Relaxed structures: I4/mmm Na2HgO2(001) on Fm-3m MgS(100)

5 cells of Na2HgO2(001) on 4 of MgS(100), with [120] along [011]; the film is strained by −2.2% and −2.2% in the plane and +0.7% along its normal. The learned potential PET-MAD placed the film on the substrate, for up to three pairs of terminations. DFT then relaxed up to 6 Å on each side of the interface, with the rest of the substrate held and the rest of the film rigid, and the same atoms of each slab alone.

The interface (15 Hg, 28 Mg, 30 Na, 30 O and 28 S atoms), relaxed in r2SCAN+rVV10:
131
Lattice="7.3259 0 0 0 7.3259 0 0 0 50.4" pbc="T T F"
S 1.83 1.828 6.922
S 5.493 1.828 6.922
S 1.83 5.491 6.922
S 5.493 5.491 6.922
Mg 3.66 3.662 7.105
Mg 7.323 3.662 7.105
Mg 3.66 7.325 7.105
Mg 7.323 7.325 7.105
Mg 1.831 1.831 9.533
Mg 5.494 1.831 9.533
Mg 1.831 5.494 9.533
Mg 5.494 5.494 9.533
S -0.001 3.66 9.613
S 3.662 3.66 9.613
S -0.001 7.323 9.613
S 3.662 7.323 9.613
Mg 0 0 12.177
Mg 3.663 0 12.177
S 1.831 1.831 12.177
S 5.494 1.831 12.177
Mg 0 3.663 12.177
Mg 3.663 3.663 12.177
S 1.831 5.494 12.177
S 5.494 5.494 12.177
S 0 0 14.767
S 3.663 0 14.767
Mg 1.831 1.831 14.767
Mg 5.494 1.831 14.767
S 0 3.663 14.767
S 3.663 3.663 14.767
Mg 1.831 5.494 14.767
Mg 5.494 5.494 14.767
Mg 0 0 17.357
Mg 3.663 0 17.357
S 1.831 1.831 17.357
S 5.494 1.831 17.357
Mg 0 3.663 17.357
Mg 3.663 3.663 17.357
S 1.831 5.494 17.357
S 5.494 5.494 17.357
S 3.664 0.001 19.915
S 0.001 3.665 19.915
S 3.664 3.665 19.919
S 0.001 0.002 19.955
Mg 1.794 1.803 19.985
Mg 5.525 1.795 19.984
Mg 1.803 5.534 19.985
Mg 5.534 5.526 19.985
Mg 3.666 0.002 22.346
Mg 0.001 3.666 22.346
Mg 3.664 3.666 22.358
S 5.462 1.83 22.643
S 1.829 1.869 22.642
S 1.867 5.502 22.644
S 5.501 5.463 22.644
Mg 0.004 0.006 23.192
O 0.007 0.01 25.172
Na 5.043 0.826 25.35
Na 0.822 2.302 25.35
Na 6.521 5.046 25.35
Na 2.298 6.525 25.351
Na 3.672 3.676 25.602
O 2.876 1.445 25.927
O 5.903 2.88 25.926
O 1.441 4.47 25.928
O 4.467 5.906 25.927
Hg 0.005 0.01 27.22
Hg 2.908 1.45 27.897
Hg 5.894 2.912 27.896
Hg 1.446 4.435 27.897
Hg 4.431 5.898 27.897
O 0.004 0.009 29.21
O 2.923 1.467 29.875
O 5.872 2.927 29.875
O 1.463 4.416 29.876
O 4.412 5.877 29.875
Na 5.141 0.74 30.145
Na 0.736 2.198 30.145
Na 6.6 5.145 30.145
Na 2.194 6.604 30.145
Na 3.668 3.672 30.223
Na 0.005 0.009 32.143
Na 2.936 1.475 32.143
Na 5.866 2.94 32.143
Na 1.471 4.405 32.143
Na 4.401 5.87 32.143
O 5.133 0.742 32.528
O 0.738 2.207 32.528
O 3.668 3.672 32.528
O 6.598 5.137 32.528
O 2.203 6.603 32.528
Hg 5.131 0.742 34.526
Hg 0.735 2.207 34.526
Hg 3.666 3.672 34.526
Hg 6.596 5.137 34.526
Hg 2.201 6.602 34.526
O 5.133 0.741 36.525
O 0.738 2.207 36.525
O 3.668 3.672 36.525
O 6.599 5.137 36.525
O 2.203 6.602 36.525
Na 0.005 0.009 36.909
Na 2.936 1.474 36.909
Na 5.866 2.939 36.909
Na 1.471 4.405 36.909
Na 4.401 5.87 36.909
Na 5.134 0.742 38.845
Na 0.738 2.207 38.845
Na 3.668 3.672 38.845
Na 6.599 5.137 38.845
Na 2.203 6.603 38.845
O 0.004 0.009 39.214
O 2.934 1.475 39.214
O 5.864 2.94 39.214
O 1.469 4.405 39.214
O 4.399 5.87 39.214
Hg 0.005 0.009 41.199
Hg 2.936 1.474 41.199
Hg 5.866 2.939 41.199
Hg 1.47 4.405 41.199
Hg 4.401 5.87 41.199
O 0.011 0.008 43.193
O 2.942 1.473 43.193
O 5.872 2.938 43.193
O 1.477 4.403 43.193
O 4.407 5.869 43.193
Na 5.138 0.741 43.527
Na 0.742 2.206 43.527
Na 3.673 3.671 43.527
Na 6.603 5.136 43.527
Na 2.208 6.602 43.527

The strained slab of I4/mmm Na2HgO2(001) alone (15 Hg, 30 Na and 30 O atoms), relaxed in r2SCAN+rVV10:
75
Lattice="7.3259 0 0 0 7.3259 0 0 0 32" pbc="T T F"
Na 5.14 0.742 6.981
Na 0.744 2.208 6.982
Na 3.675 3.673 6.98
Na 6.605 5.138 6.981
Na 2.209 6.603 6.981
O 0.012 0.01 7.331
O 2.942 1.475 7.33
O 5.873 2.94 7.33
O 1.477 4.405 7.33
O 4.408 5.871 7.329
Hg 0.009 0.01 9.315
Hg 2.939 1.475 9.313
Hg 5.87 2.94 9.313
Hg 1.474 4.405 9.313
Hg 4.404 5.87 9.313
O 0.006 0.009 11.293
O 2.936 1.474 11.292
O 5.867 2.94 11.292
O 1.471 4.405 11.292
O 4.402 5.87 11.292
Na 5.135 0.741 11.683
Na 0.739 2.207 11.683
Na 3.669 3.672 11.684
Na 6.6 5.137 11.683
Na 2.204 6.602 11.683
Na 0.006 0.009 13.619
Na 2.937 1.475 13.619
Na 5.867 2.94 13.619
Na 1.472 4.405 13.619
Na 4.402 5.87 13.619
O 5.134 0.742 14.004
O 0.739 2.207 14.004
O 3.669 3.672 14.004
O 6.599 5.137 14.004
O 2.204 6.603 14.004
Hg 5.132 0.742 16.003
Hg 0.736 2.207 16.003
Hg 3.667 3.672 16.003
Hg 6.597 5.137 16.003
Hg 2.202 6.602 16.003
O 5.134 0.741 18.001
O 0.739 2.207 18.001
O 3.669 3.672 18.001
O 6.599 5.137 18.001
O 2.204 6.602 18.001
Na 0.006 0.009 18.385
Na 2.937 1.474 18.385
Na 5.867 2.939 18.385
Na 1.472 4.405 18.385
Na 4.402 5.87 18.385
Na 5.135 0.742 20.321
Na 0.739 2.207 20.321
Na 3.669 3.672 20.321
Na 6.6 5.137 20.321
Na 2.204 6.603 20.321
O 0.005 0.009 20.69
O 2.935 1.475 20.69
O 5.865 2.94 20.69
O 1.47 4.405 20.69
O 4.4 5.87 20.69
Hg 0.006 0.009 22.675
Hg 2.936 1.474 22.675
Hg 5.867 2.939 22.675
Hg 1.471 4.405 22.675
Hg 4.402 5.87 22.675
O 0.012 0.008 24.669
O 2.943 1.473 24.669
O 5.873 2.938 24.669
O 1.477 4.403 24.669
O 4.408 5.869 24.669
Na 5.139 0.741 25.004
Na 0.743 2.206 25.004
Na 3.674 3.671 25.004
Na 6.604 5.136 25.004
Na 2.209 6.602 25.004
